Relaxed structures from a DFT study of the reaction SiH2CH3* → SiH(CH3)* + H* (decomposition of an adsorbed fragment; the group's H moves to a surface Ge atom that is three or more bonds from its site, and its Si atom bonds to a surface Ge atom that is two bonds from its site) at the two atoms of one dimer (Ge-SiH2CH3 and Ge-H) on otherwise clean Si(001)-2×1, with its top layer of Ge

They can include metastable forms and reference structures, such as a clean host or a free molecule. Learned potentials proposed many of the starting structures, and made any amorphous part.

A slab (CGe16H40Si97), relaxed in r2SCAN+rVV10 with the first 64 atoms held:
154
Lattice="15.3748 0 0 0 15.3748 0 0 0 25" pbc="T T F"
H 1.922 0.789 6
H 5.766 0.789 6
H 9.609 0.789 6
H 13.453 0.789 6
H 1.922 3.055 6
H 5.766 3.055 6
H 9.609 3.055 6
H 13.453 3.055 6
H 1.922 4.633 6
H 5.766 4.633 6
H 9.609 4.633 6
H 13.453 4.633 6
H 1.922 6.899 6
H 5.766 6.899 6
H 9.609 6.899 6
H 13.453 6.899 6
H 1.922 8.476 6
H 5.766 8.476 6
H 9.609 8.476 6
H 13.453 8.476 6
H 1.922 10.742 6
H 5.766 10.742 6
H 9.609 10.742 6
H 13.453 10.742 6
H 1.922 12.32 6
H 5.766 12.32 6
H 9.609 12.32 6
H 13.453 12.32 6
H 1.922 14.586 6
H 5.766 14.586 6
H 9.609 14.586 6
H 13.453 14.586 6
Si 1.922 1.922 6.968
Si 5.766 1.922 6.968
Si 9.609 1.922 6.968
Si 13.453 1.922 6.968
Si 1.922 5.766 6.968
Si 5.766 5.766 6.968
Si 9.609 5.766 6.968
Si 13.453 5.766 6.968
Si 1.922 9.609 6.968
Si 5.766 9.609 6.968
Si 9.609 9.609 6.968
Si 13.453 9.609 6.968
Si 1.922 13.453 6.968
Si 5.766 13.453 6.968
Si 9.609 13.453 6.968
Si 13.453 13.453 6.968
Si 0 1.922 8.327
Si 3.844 1.922 8.327
Si 7.687 1.922 8.327
Si 11.531 1.922 8.327
Si 0 5.766 8.327
Si 3.844 5.766 8.327
Si 7.687 5.766 8.327
Si 11.531 5.766 8.327
Si 0 9.609 8.327
Si 3.844 9.609 8.327
Si 7.687 9.609 8.327
Si 11.531 9.609 8.327
Si 0 13.453 8.327
Si 3.844 13.453 8.327
Si 7.687 13.453 8.327
Si 11.531 13.453 8.327
Si 3.863 0.003 9.698
Si 7.639 0.001 9.695
Si 11.529 0.004 9.699
Si 15.322 0 9.688
Si 3.887 3.835 9.676
Si 7.666 3.839 9.674
Si 11.591 3.83 9.665
Si 15.365 3.839 9.681
Si 3.866 7.694 9.674
Si 7.645 7.691 9.678
Si 11.57 7.702 9.666
Si 15.34 7.69 9.681
Si 3.89 11.53 9.692
Si 7.666 11.531 9.691
Si 11.555 11.526 9.701
Si 15.346 11.532 9.688
Si 9.642 3.811 10.919
Si 9.615 7.724 10.922
Si 9.573 0.019 11.005
Si 1.943 3.84 10.963
Si 1.916 7.687 10.957
Si 1.93 11.532 10.963
Si 9.602 11.518 11.003
Si 1.895 15.373 10.973
Si 5.753 0.009 11.147
Si 5.777 3.828 11.104
Si 13.477 3.834 11.106
Si 5.747 7.699 11.108
Si 13.449 7.7 11.11
Si 5.789 11.525 11.137
Si 13.457 11.529 11.13
Si 13.424 15.372 11.126
Si 9.713 5.766 12.138
Si 1.92 1.923 12.31
Si 9.543 1.953 12.34
Si 1.988 5.761 12.28
Si 1.948 9.611 12.281
Si 9.593 9.588 12.344
Si 1.92 13.449 12.309
Si 9.599 13.456 12.325
Si 13.455 1.924 12.52
Si 5.749 5.761 12.458
Si 13.478 5.764 12.479
Si 5.744 9.601 12.544
Si 13.409 9.608 12.533
Si 5.767 13.45 12.532
Si 13.443 13.452 12.531
Si 5.785 1.936 12.556
Si 7.858 5.755 13.474
Si 0.112 5.793 13.728
Si 11.461 5.77 13.697
Si 0.075 9.569 13.742
Si 0.072 1.783 13.812
Si 11.435 1.967 13.77
Si 3.772 2.052 13.801
Si 3.782 5.681 13.796
Si 3.734 9.696 13.797
Si 11.403 9.681 13.829
Si 3.768 13.327 13.805
Si 11.449 13.32 13.822
Si 0.069 13.584 13.807
Si 7.757 13.574 13.825
Si 7.761 1.903 13.903
Si 7.727 9.497 13.866
Ge 2.911 0.004 14.612
Ge 1.012 3.794 14.629
Ge 0.988 11.569 14.634
Ge 10.529 15.338 14.648
Ge 8.662 11.541 14.672
Ge 10.802 3.904 15.016
Ge 8.308 4.003 15.037
Ge 0.767 7.68 15.034
Ge 3.256 7.685 14.991
Ge 10.869 7.665 14.998
Ge 8.379 7.477 15.053
Ge 8.162 0.017 15.432
Ge 3.387 3.862 15.402
Ge 3.363 11.516 15.405
Ge 11.047 11.51 15.42
Ge 0.526 15.369 15.416
H 11.412 3.924 16.428
H 11.429 7.586 16.43
H 0.154 7.667 16.441
H 3.753 7.69 16.447
H 6.063 5.779 16.459
Si 7.551 5.75 16.578
C 8.077 5.747 18.371
H 9.163 5.738 18.459
H 7.681 4.862 18.875
H 7.694 6.635 18.879

A slab (CGe16H38Si97), relaxed in r2SCAN+rVV10 with the first 64 atoms held:
152
Lattice="15.3748 0 0 0 15.3748 0 0 0 25" pbc="T T F"
H 1.922 0.789 6
H 5.766 0.789 6
H 9.609 0.789 6
H 13.453 0.789 6
H 1.922 3.055 6
H 5.766 3.055 6
H 9.609 3.055 6
H 13.453 3.055 6
H 1.922 4.633 6
H 5.766 4.633 6
H 9.609 4.633 6
H 13.453 4.633 6
H 1.922 6.899 6
H 5.766 6.899 6
H 9.609 6.899 6
H 13.453 6.899 6
H 1.922 8.476 6
H 5.766 8.476 6
H 9.609 8.476 6
H 13.453 8.476 6
H 1.922 10.742 6
H 5.766 10.742 6
H 9.609 10.742 6
H 13.453 10.742 6
H 1.922 12.32 6
H 5.766 12.32 6
H 9.609 12.32 6
H 13.453 12.32 6
H 1.922 14.586 6
H 5.766 14.586 6
H 9.609 14.586 6
H 13.453 14.586 6
Si 1.922 1.922 6.968
Si 5.766 1.922 6.968
Si 9.609 1.922 6.968
Si 13.453 1.922 6.968
Si 1.922 5.766 6.968
Si 5.766 5.766 6.968
Si 9.609 5.766 6.968
Si 13.453 5.766 6.968
Si 1.922 9.609 6.968
Si 5.766 9.609 6.968
Si 9.609 9.609 6.968
Si 13.453 9.609 6.968
Si 1.922 13.453 6.968
Si 5.766 13.453 6.968
Si 9.609 13.453 6.968
Si 13.453 13.453 6.968
Si 0 1.922 8.327
Si 3.844 1.922 8.327
Si 7.687 1.922 8.327
Si 11.531 1.922 8.327
Si 0 5.766 8.327
Si 3.844 5.766 8.327
Si 7.687 5.766 8.327
Si 11.531 5.766 8.327
Si 0 9.609 8.327
Si 3.844 9.609 8.327
Si 7.687 9.609 8.327
Si 11.531 9.609 8.327
Si 0 13.453 8.327
Si 3.844 13.453 8.327
Si 7.687 13.453 8.327
Si 11.531 13.453 8.327
Si 3.865 0.003 9.696
Si 7.64 0.003 9.695
Si 11.528 0.005 9.7
Si 15.323 0 9.687
Si 3.887 3.836 9.676
Si 7.671 3.838 9.676
Si 11.591 3.829 9.665
Si 15.368 3.84 9.681
Si 3.861 7.694 9.676
Si 7.644 7.691 9.678
Si 11.568 7.702 9.665
Si 15.341 7.691 9.682
Si 3.888 11.529 9.692
Si 7.665 11.531 9.687
Si 11.553 11.526 9.7
Si 15.346 11.531 9.689
Si 9.645 3.804 10.927
Si 9.615 7.723 10.923
Si 1.898 -0.001 10.969
Si 9.573 0.019 11.008
Si 1.944 3.844 10.968
Si 1.913 7.687 10.967
Si 1.93 11.53 10.967
Si 9.599 11.516 11
Si 5.753 0.009 11.144
Si 5.779 3.825 11.102
Si 13.478 3.833 11.103
Si 5.743 7.701 11.105
Si 13.447 7.703 11.108
Si 5.789 11.527 11.133
Si 13.455 11.532 11.128
Si 13.424 15.37 11.124
Si 9.711 5.762 12.141
Si 1.922 1.922 12.306
Si 1.992 5.766 12.295
Si 1.951 9.608 12.296
Si 9.59 9.588 12.341
Si 1.919 13.451 12.307
Si 9.597 13.452 12.321
Si 9.541 1.952 12.36
Si 5.749 5.76 12.45
Si 13.463 1.923 12.516
Si 13.476 5.764 12.472
Si 5.747 9.604 12.539
Si 13.399 9.61 12.53
Si 5.766 13.451 12.528
Si 13.44 13.453 12.531
Si 5.783 1.933 12.554
Si 7.852 5.761 13.471
Si 0.097 5.794 13.735
Si 11.47 5.777 13.697
Si 0.057 9.573 13.749
Si 0.077 1.781 13.808
Si 11.455 1.969 13.78
Si 3.771 2.053 13.799
Si 3.794 5.673 13.799
Si 3.745 9.707 13.8
Si 11.396 9.688 13.828
Si 3.768 13.326 13.801
Si 11.442 13.324 13.816
Si 0.069 13.585 13.802
Si 7.755 13.578 13.82
Si 7.749 1.895 13.91
Si 7.727 9.499 13.862
Ge 2.911 0.004 14.608
Ge 1.005 3.797 14.627
Ge 0.985 11.569 14.629
Ge 8.658 11.545 14.668
Ge 10.537 15.347 14.651
Ge 10.778 3.907 14.995
Ge 8.271 4.003 15.037
Ge 0.789 7.684 15.017
Ge 3.299 7.686 14.987
Ge 10.869 7.672 14.998
Ge 8.378 7.48 15.051
Ge 8.166 0.012 15.436
Ge 3.383 3.858 15.404
Ge 3.362 11.522 15.408
Ge 11.039 11.518 15.419
Ge 0.527 15.368 15.413
H 6.046 5.799 16.443
H 11.428 7.593 16.429
H 3.779 7.693 16.447
Si 7.534 5.761 16.574
C 8.043 5.75 18.372
H 9.129 5.739 18.469
H 7.642 4.865 18.87
H 7.659 6.638 18.879

A slab (CGe16H38Si97), relaxed in r2SCAN+rVV10 with the first 64 atoms held:
152
Lattice="15.3748 0 0 0 15.3748 0 0 0 25" pbc="T T F"
H 1.922 0.789 6
H 5.766 0.789 6
H 9.609 0.789 6
H 13.453 0.789 6
H 1.922 3.055 6
H 5.766 3.055 6
H 9.609 3.055 6
H 13.453 3.055 6
H 1.922 4.633 6
H 5.766 4.633 6
H 9.609 4.633 6
H 13.453 4.633 6
H 1.922 6.899 6
H 5.766 6.899 6
H 9.609 6.899 6
H 13.453 6.899 6
H 1.922 8.476 6
H 5.766 8.476 6
H 9.609 8.476 6
H 13.453 8.476 6
H 1.922 10.742 6
H 5.766 10.742 6
H 9.609 10.742 6
H 13.453 10.742 6
H 1.922 12.32 6
H 5.766 12.32 6
H 9.609 12.32 6
H 13.453 12.32 6
H 1.922 14.586 6
H 5.766 14.586 6
H 9.609 14.586 6
H 13.453 14.586 6
Si 1.922 1.922 6.968
Si 5.766 1.922 6.968
Si 9.609 1.922 6.968
Si 13.453 1.922 6.968
Si 1.922 5.766 6.968
Si 5.766 5.766 6.968
Si 9.609 5.766 6.968
Si 13.453 5.766 6.968
Si 1.922 9.609 6.968
Si 5.766 9.609 6.968
Si 9.609 9.609 6.968
Si 13.453 9.609 6.968
Si 1.922 13.453 6.968
Si 5.766 13.453 6.968
Si 9.609 13.453 6.968
Si 13.453 13.453 6.968
Si 0 1.922 8.327
Si 3.844 1.922 8.327
Si 7.687 1.922 8.327
Si 11.531 1.922 8.327
Si 0 5.766 8.327
Si 3.844 5.766 8.327
Si 7.687 5.766 8.327
Si 11.531 5.766 8.327
Si 0 9.609 8.327
Si 3.844 9.609 8.327
Si 7.687 9.609 8.327
Si 11.531 9.609 8.327
Si 0 13.453 8.327
Si 3.844 13.453 8.327
Si 7.687 13.453 8.327
Si 11.531 13.453 8.327
Si 3.868 0.005 9.693
Si 7.644 0 9.699
Si 11.524 0.006 9.699
Si 15.326 0.005 9.681
Si 3.892 3.836 9.676
Si 7.681 3.835 9.683
Si 11.595 3.829 9.674
Si 15.362 3.843 9.689
Si 3.861 7.692 9.676
Si 7.654 7.696 9.685
Si 11.575 7.703 9.662
Si 15.341 7.687 9.678
Si 3.886 11.529 9.688
Si 7.65 11.529 9.679
Si 11.546 11.524 9.698
Si 15.347 11.53 9.685
Si 9.653 3.795 10.943
Si 9.635 7.702 10.934
Si 1.9 0.005 10.961
Si 9.58 0.034 11.022
Si 1.95 3.844 10.965
Si 1.91 7.682 10.964
Si 1.931 11.531 10.963
Si 9.581 11.508 10.987
Si 5.752 0.02 11.144
Si 13.425 0.029 11.108
Si 5.781 3.821 11.101
Si 13.478 3.846 11.125
Si 5.744 7.691 11.1
Si 13.45 7.673 11.103
Si 5.779 11.529 11.132
Si 13.451 11.527 11.117
Si 9.729 5.751 12.158
Si 1.913 1.922 12.304
Si 1.946 5.764 12.308
Si 1.909 9.607 12.295
Si 9.531 9.588 12.339
Si 9.525 13.437 12.301
Si 1.912 13.456 12.295
Si 9.547 1.949 12.406
Si 5.771 5.757 12.448
Si 13.427 1.932 12.537
Si 13.455 5.768 12.517
Si 5.745 9.591 12.526
Si 13.466 9.595 12.498
Si 5.751 13.461 12.519
Si 13.48 13.471 12.479
Si 5.789 1.94 12.565
Si 7.869 5.741 13.479
Si 11.439 5.661 13.747
Si 11.472 13.545 13.724
Si 0.062 1.797 13.795
Si 3.766 2.06 13.793
Si 3.811 5.632 13.793
Si 0.083 5.889 13.78
Si 0.071 9.463 13.799
Si 11.454 9.521 13.752
Si 3.749 9.736 13.787
Si 3.754 13.332 13.788
Si 0.072 13.591 13.796
Si 7.729 13.579 13.814
Si 7.744 1.949 13.941
Si 11.445 2.136 13.851
Si 7.707 9.5 13.868
Ge 2.902 0.012 14.604
Ge 10.47 0.137 14.65
Ge 0.938 3.844 14.605
Ge 2.922 7.672 14.6
Ge 0.916 11.527 14.595
Ge 10.647 11.548 14.625
Ge 8.408 4.021 15.048
Ge 10.805 7.586 15.005
Ge 8.182 11.552 15.006
Ge 8.31 7.476 15.065
Ge 0.519 0.008 15.41
Ge 8.109 0.018 15.419
Ge 3.323 3.848 15.407
Ge 10.961 3.943 15.399
Ge 0.537 7.667 15.407
Ge 3.297 11.534 15.398
H 6.01 5.766 16.422
H 11.399 7.643 16.422
H 7.932 11.571 16.52
Si 7.499 5.71 16.565
C 7.984 5.752 18.371
H 9.069 5.746 18.477
H 7.586 4.872 18.882
H 7.589 6.645 18.859

A slab (CGe16H38Si97), relaxed in r2SCAN+rVV10 with the first 64 atoms held:
152
Lattice="15.3748 0 0 0 15.3748 0 0 0 25" pbc="T T F"
H 1.922 0.789 6
H 5.766 0.789 6
H 9.609 0.789 6
H 13.453 0.789 6
H 1.922 3.055 6
H 5.766 3.055 6
H 9.609 3.055 6
H 13.453 3.055 6
H 1.922 4.633 6
H 5.766 4.633 6
H 9.609 4.633 6
H 13.453 4.633 6
H 1.922 6.899 6
H 5.766 6.899 6
H 9.609 6.899 6
H 13.453 6.899 6
H 1.922 8.476 6
H 5.766 8.476 6
H 9.609 8.476 6
H 13.453 8.476 6
H 1.922 10.742 6
H 5.766 10.742 6
H 9.609 10.742 6
H 13.453 10.742 6
H 1.922 12.32 6
H 5.766 12.32 6
H 9.609 12.32 6
H 13.453 12.32 6
H 1.922 14.586 6
H 5.766 14.586 6
H 9.609 14.586 6
H 13.453 14.586 6
Si 1.922 1.922 6.968
Si 5.766 1.922 6.968
Si 9.609 1.922 6.968
Si 13.453 1.922 6.968
Si 1.922 5.766 6.968
Si 5.766 5.766 6.968
Si 9.609 5.766 6.968
Si 13.453 5.766 6.968
Si 1.922 9.609 6.968
Si 5.766 9.609 6.968
Si 9.609 9.609 6.968
Si 13.453 9.609 6.968
Si 1.922 13.453 6.968
Si 5.766 13.453 6.968
Si 9.609 13.453 6.968
Si 13.453 13.453 6.968
Si 0 1.922 8.327
Si 3.844 1.922 8.327
Si 7.687 1.922 8.327
Si 11.531 1.922 8.327
Si 0 5.766 8.327
Si 3.844 5.766 8.327
Si 7.687 5.766 8.327
Si 11.531 5.766 8.327
Si 0 9.609 8.327
Si 3.844 9.609 8.327
Si 7.687 9.609 8.327
Si 11.531 9.609 8.327
Si 0 13.453 8.327
Si 3.844 13.453 8.327
Si 7.687 13.453 8.327
Si 11.531 13.453 8.327
Si 3.865 0.004 9.706
Si 7.645 0.003 9.696
Si 11.518 0.005 9.704
Si 15.311 0.002 9.693
Si 3.893 3.84 9.682
Si 7.68 3.836 9.675
Si 11.582 3.827 9.663
Si 15.354 3.842 9.684
Si 3.886 7.693 9.667
Si 7.66 7.691 9.677
Si 11.566 7.703 9.66
Si 15.337 7.69 9.682
Si 3.892 11.525 9.694
Si 7.669 11.531 9.681
Si 11.542 11.528 9.693
Si 15.337 11.53 9.688
Si 9.645 3.799 10.936
Si 1.931 7.686 10.937
Si 9.624 7.71 10.931
Si 1.887 0.003 10.977
Si 9.569 0.031 11.022
Si 1.936 3.839 10.966
Si 1.923 11.537 10.964
Si 9.595 11.515 11.001
Si 13.413 0.008 11.134
Si 5.789 3.819 11.101
Si 13.466 3.825 11.103
Si 5.763 7.694 11.104
Si 13.442 7.691 11.106
Si 5.798 11.533 11.128
Si 13.443 11.542 11.117
Si 5.76 0.017 11.15
Si 9.743 5.755 12.145
Si 1.921 1.927 12.328
Si 2.024 5.782 12.283
Si 1.982 9.593 12.28
Si 9.596 9.584 12.336
Si 1.92 13.45 12.32
Si 9.599 13.451 12.315
Si 9.557 1.954 12.384
Si 5.804 5.752 12.447
Si 13.403 1.93 12.539
Si 13.389 5.755 12.47
Si 5.789 9.607 12.525
Si 13.354 9.614 12.5
Si 5.79 13.454 12.528
Si 13.415 13.455 12.528
Si 5.821 1.939 12.568
Si 7.898 5.74 13.482
Si 0.044 5.7 13.678
Si 0.019 9.644 13.701
Si 0.04 1.777 13.805
Si 3.796 2.053 13.797
Si 3.844 5.649 13.782
Si 11.423 5.649 13.767
Si 3.788 9.725 13.783
Si 11.384 9.681 13.843
Si 3.786 13.338 13.794
Si 11.427 13.348 13.821
Si 0.045 13.591 13.801
Si 7.771 13.592 13.83
Si 7.777 1.946 13.942
Si 11.424 2.103 13.85
Si 7.75 9.491 13.871
Ge 2.926 0.011 14.61
Ge 10.574 0.041 14.621
Ge 1.05 3.754 14.626
Ge 0.927 7.668 14.595
Ge 1.028 11.601 14.622
Ge 8.661 11.552 14.668
Ge 10.888 7.633 14.976
Ge 3.395 7.682 14.955
Ge 8.441 4.021 15.053
Ge 8.39 7.471 15.06
Ge 8.208 0.031 15.423
Ge 3.421 3.86 15.411
Ge 10.993 3.92 15.427
Ge 3.396 11.525 15.405
Ge 11.042 11.529 15.421
Ge 0.536 15.371 15.398
H 6.024 5.791 16.331
H 11.431 7.6 16.418
Si 7.506 5.725 16.542
H 3.631 7.689 16.472
C 7.895 5.767 18.371
H 8.973 5.756 18.535
H 7.48 6.665 18.833
H 7.464 4.892 18.863

A slab (CGe16H38Si97), relaxed in r2SCAN+rVV10 with the first 64 atoms held:
152
Lattice="15.3748 0 0 0 15.3748 0 0 0 25" pbc="T T F"
H 1.922 0.789 6
H 5.766 0.789 6
H 9.609 0.789 6
H 13.453 0.789 6
H 1.922 3.055 6
H 5.766 3.055 6
H 9.609 3.055 6
H 13.453 3.055 6
H 1.922 4.633 6
H 5.766 4.633 6
H 9.609 4.633 6
H 13.453 4.633 6
H 1.922 6.899 6
H 5.766 6.899 6
H 9.609 6.899 6
H 13.453 6.899 6
H 1.922 8.476 6
H 5.766 8.476 6
H 9.609 8.476 6
H 13.453 8.476 6
H 1.922 10.742 6
H 5.766 10.742 6
H 9.609 10.742 6
H 13.453 10.742 6
H 1.922 12.32 6
H 5.766 12.32 6
H 9.609 12.32 6
H 13.453 12.32 6
H 1.922 14.586 6
H 5.766 14.586 6
H 9.609 14.586 6
H 13.453 14.586 6
Si 1.922 1.922 6.968
Si 5.766 1.922 6.968
Si 9.609 1.922 6.968
Si 13.453 1.922 6.968
Si 1.922 5.766 6.968
Si 5.766 5.766 6.968
Si 9.609 5.766 6.968
Si 13.453 5.766 6.968
Si 1.922 9.609 6.968
Si 5.766 9.609 6.968
Si 9.609 9.609 6.968
Si 13.453 9.609 6.968
Si 1.922 13.453 6.968
Si 5.766 13.453 6.968
Si 9.609 13.453 6.968
Si 13.453 13.453 6.968
Si 0 1.922 8.327
Si 3.844 1.922 8.327
Si 7.687 1.922 8.327
Si 11.531 1.922 8.327
Si 0 5.766 8.327
Si 3.844 5.766 8.327
Si 7.687 5.766 8.327
Si 11.531 5.766 8.327
Si 0 9.609 8.327
Si 3.844 9.609 8.327
Si 7.687 9.609 8.327
Si 11.531 9.609 8.327
Si 0 13.453 8.327
Si 3.844 13.453 8.327
Si 7.687 13.453 8.327
Si 11.531 13.453 8.327
Si 15.336 0.003 9.679
Si 3.884 3.846 9.694
Si 7.661 3.842 9.697
Si 11.564 3.849 9.705
Si 15.354 3.842 9.69
Si 3.848 7.681 9.68
Si 7.633 7.687 9.683
Si 11.574 7.674 9.668
Si 15.345 7.683 9.679
Si -0.001 11.536 9.677
Si 3.875 11.539 9.676
Si 7.649 11.534 9.67
Si 11.596 11.544 9.665
Si 3.866 15.373 9.688
Si 7.64 15.369 9.698
Si 11.54 15.369 9.697
Si 9.614 7.636 10.92
Si 9.631 11.557 10.9
Si 1.907 0.006 10.962
Si 1.931 3.856 10.975
Si 9.607 3.851 11.003
Si 1.904 7.685 10.978
Si 1.939 11.522 10.977
Si 9.585 15.356 11.005
Si 13.438 0.019 11.111
Si 5.783 3.859 11.142
Si 13.466 3.856 11.136
Si 5.732 7.673 11.112
Si 13.454 7.664 11.106
Si 5.762 11.542 11.106
Si 13.485 11.535 11.099
Si 5.75 15.372 11.141
Si 9.669 9.611 12.133
Si 1.919 1.924 12.297
Si 9.598 1.914 12.339
Si 1.928 5.765 12.313
Si 1.96 9.608 12.311
Si 9.512 13.396 12.341
Si 1.914 13.46 12.289
Si 9.59 5.779 12.353
Si 5.745 1.928 12.528
Si 13.469 1.927 12.531
Si 13.456 5.769 12.549
Si 5.693 9.609 12.463
Si 13.55 9.606 12.465
Si 5.748 13.444 12.543
Si 13.508 13.462 12.484
Si 5.713 5.781 12.56
Si 7.804 9.608 13.478
Si 11.519 9.541 13.639
Si 11.49 13.507 13.729
Si 0.091 1.809 13.808
Si 7.738 1.813 13.818
Si 3.754 2.066 13.808
Si 11.473 2.082 13.823
Si 3.71 5.715 13.821
Si 11.425 5.701 13.807
Si 0.087 5.925 13.814
Si 0.121 9.445 13.806
Si 3.743 9.66 13.823
Si 3.745 13.328 13.794
Si 0.094 13.587 13.809
Si 7.711 5.875 13.866
Si 7.715 13.504 13.895
Ge 2.902 0.01 14.606
Ge 10.483 0.092 14.641
Ge 0.955 3.872 14.604
Ge 0.947 11.514 14.586
Ge 10.625 11.499 14.58
Ge 8.654 3.839 14.674
Ge 3.124 7.687 15.035
Ge 10.862 7.701 14.992
Ge 8.377 7.902 15.048
Ge 8.187 11.381 15.043
Ge 0.521 0.011 15.419
Ge 3.328 3.874 15.394
Ge 11.04 3.887 15.412
Ge 0.581 7.687 15.44
Ge 3.316 11.52 15.371
Ge 8.124 15.372 15.436
H 3.812 7.669 16.418
H 11.436 7.824 16.412
H 5.371 9.603 16.69
Si 7.854 9.603 16.731
C 6.141 9.613 17.461
H 8.88 9.649 17.813
H 6.003 8.731 18.092
H 5.999 10.506 18.074

A slab (CGe16H38Si97), relaxed in r2SCAN+rVV10 with the first 64 atoms held:
152
Lattice="15.3748 0 0 0 15.3748 0 0 0 25" pbc="T T F"
H 1.922 0.789 6
H 5.766 0.789 6
H 9.609 0.789 6
H 13.453 0.789 6
H 1.922 3.055 6
H 5.766 3.055 6
H 9.609 3.055 6
H 13.453 3.055 6
H 1.922 4.633 6
H 5.766 4.633 6
H 9.609 4.633 6
H 13.453 4.633 6
H 1.922 6.899 6
H 5.766 6.899 6
H 9.609 6.899 6
H 13.453 6.899 6
H 1.922 8.476 6
H 5.766 8.476 6
H 9.609 8.476 6
H 13.453 8.476 6
H 1.922 10.742 6
H 5.766 10.742 6
H 9.609 10.742 6
H 13.453 10.742 6
H 1.922 12.32 6
H 5.766 12.32 6
H 9.609 12.32 6
H 13.453 12.32 6
H 1.922 14.586 6
H 5.766 14.586 6
H 9.609 14.586 6
H 13.453 14.586 6
Si 1.922 1.922 6.968
Si 5.766 1.922 6.968
Si 9.609 1.922 6.968
Si 13.453 1.922 6.968
Si 1.922 5.766 6.968
Si 5.766 5.766 6.968
Si 9.609 5.766 6.968
Si 13.453 5.766 6.968
Si 1.922 9.609 6.968
Si 5.766 9.609 6.968
Si 9.609 9.609 6.968
Si 13.453 9.609 6.968
Si 1.922 13.453 6.968
Si 5.766 13.453 6.968
Si 9.609 13.453 6.968
Si 13.453 13.453 6.968
Si 0 1.922 8.327
Si 3.844 1.922 8.327
Si 7.687 1.922 8.327
Si 11.531 1.922 8.327
Si 0 5.766 8.327
Si 3.844 5.766 8.327
Si 7.687 5.766 8.327
Si 11.531 5.766 8.327
Si 0 9.609 8.327
Si 3.844 9.609 8.327
Si 7.687 9.609 8.327
Si 11.531 9.609 8.327
Si 0 13.453 8.327
Si 3.844 13.453 8.327
Si 7.687 13.453 8.327
Si 11.531 13.453 8.327
Si 7.638 -0.001 9.695
Si 15.32 0.001 9.685
Si 3.895 3.847 9.692
Si 7.671 3.843 9.69
Si 11.559 3.849 9.702
Si 15.349 3.845 9.69
Si 3.858 7.681 9.679
Si 7.645 7.684 9.678
Si 11.566 7.673 9.666
Si 15.331 7.684 9.682
Si 3.891 11.538 9.677
Si 7.67 11.536 9.673
Si 11.594 11.544 9.666
Si 15.365 11.533 9.682
Si 3.867 15.372 9.697
Si 11.525 15.37 9.697
Si 9.613 7.651 10.925
Si 9.643 11.563 10.92
Si 1.897 0.004 10.962
Si 1.938 3.845 10.964
Si 9.605 3.857 11.004
Si 1.904 7.687 10.963
Si 1.947 11.535 10.963
Si 9.57 15.353 11.007
Si 13.419 0.005 11.118
Si 5.796 3.848 11.136
Si 13.461 3.849 11.134
Si 5.745 7.676 11.104
Si 13.439 7.673 11.113
Si 13.479 11.535 11.11
Si 5.782 11.553 11.103
Si 5.754 15.365 11.149
Si 9.706 9.609 12.14
Si 1.917 1.924 12.302
Si 9.597 1.917 12.324
Si 1.911 5.766 12.301
Si 9.596 5.787 12.346
Si 1.939 9.611 12.297
Si 9.539 13.418 12.346
Si 1.912 13.458 12.298
Si 5.767 1.925 12.534
Si 13.44 1.92 12.526
Si 5.765 5.778 12.539
Si 13.423 5.767 12.539
Si 5.762 9.613 12.45
Si 13.485 9.607 12.486
Si 13.448 13.455 12.508
Si 5.788 13.439 12.562
Si 7.86 9.616 13.493
Si 11.463 9.603 13.689
Si 0.067 1.796 13.795
Si 7.757 1.794 13.826
Si 3.763 2.058 13.799
Si 11.448 2.053 13.82
Si 3.759 5.642 13.792
Si 11.412 5.691 13.821
Si 0.061 5.9 13.794
Si 0.088 9.477 13.781
Si 3.794 9.749 13.784
Si 3.761 13.333 13.786
Si 11.435 13.406 13.767
Si 0.063 13.589 13.793
Si 7.739 5.874 13.88
Si 7.761 13.464 13.919
Ge 2.903 0.006 14.606
Ge 10.529 0.034 14.648
Ge 0.924 3.85 14.605
Ge 2.918 7.702 14.598
Ge 0.925 11.535 14.59
Ge 8.667 3.824 14.673
Ge 10.889 7.704 14.988
Ge 10.809 11.467 15.013
Ge 8.402 7.898 15.062
Ge 8.312 11.358 15.06
Ge 0.52 0.004 15.408
Ge 3.307 3.852 15.409
Ge 11.05 3.865 15.416
Ge 0.535 7.694 15.404
Ge 3.303 11.543 15.39
Ge 8.164 15.356 15.438
H 11.442 7.786 16.42
H 5.314 9.409 16.414
H 11.419 11.452 16.423
Si 7.773 9.604 16.71
C 5.992 9.497 17.265
H 5.705 10.382 17.836
H 5.865 8.617 17.901
H 8.668 9.62 17.904
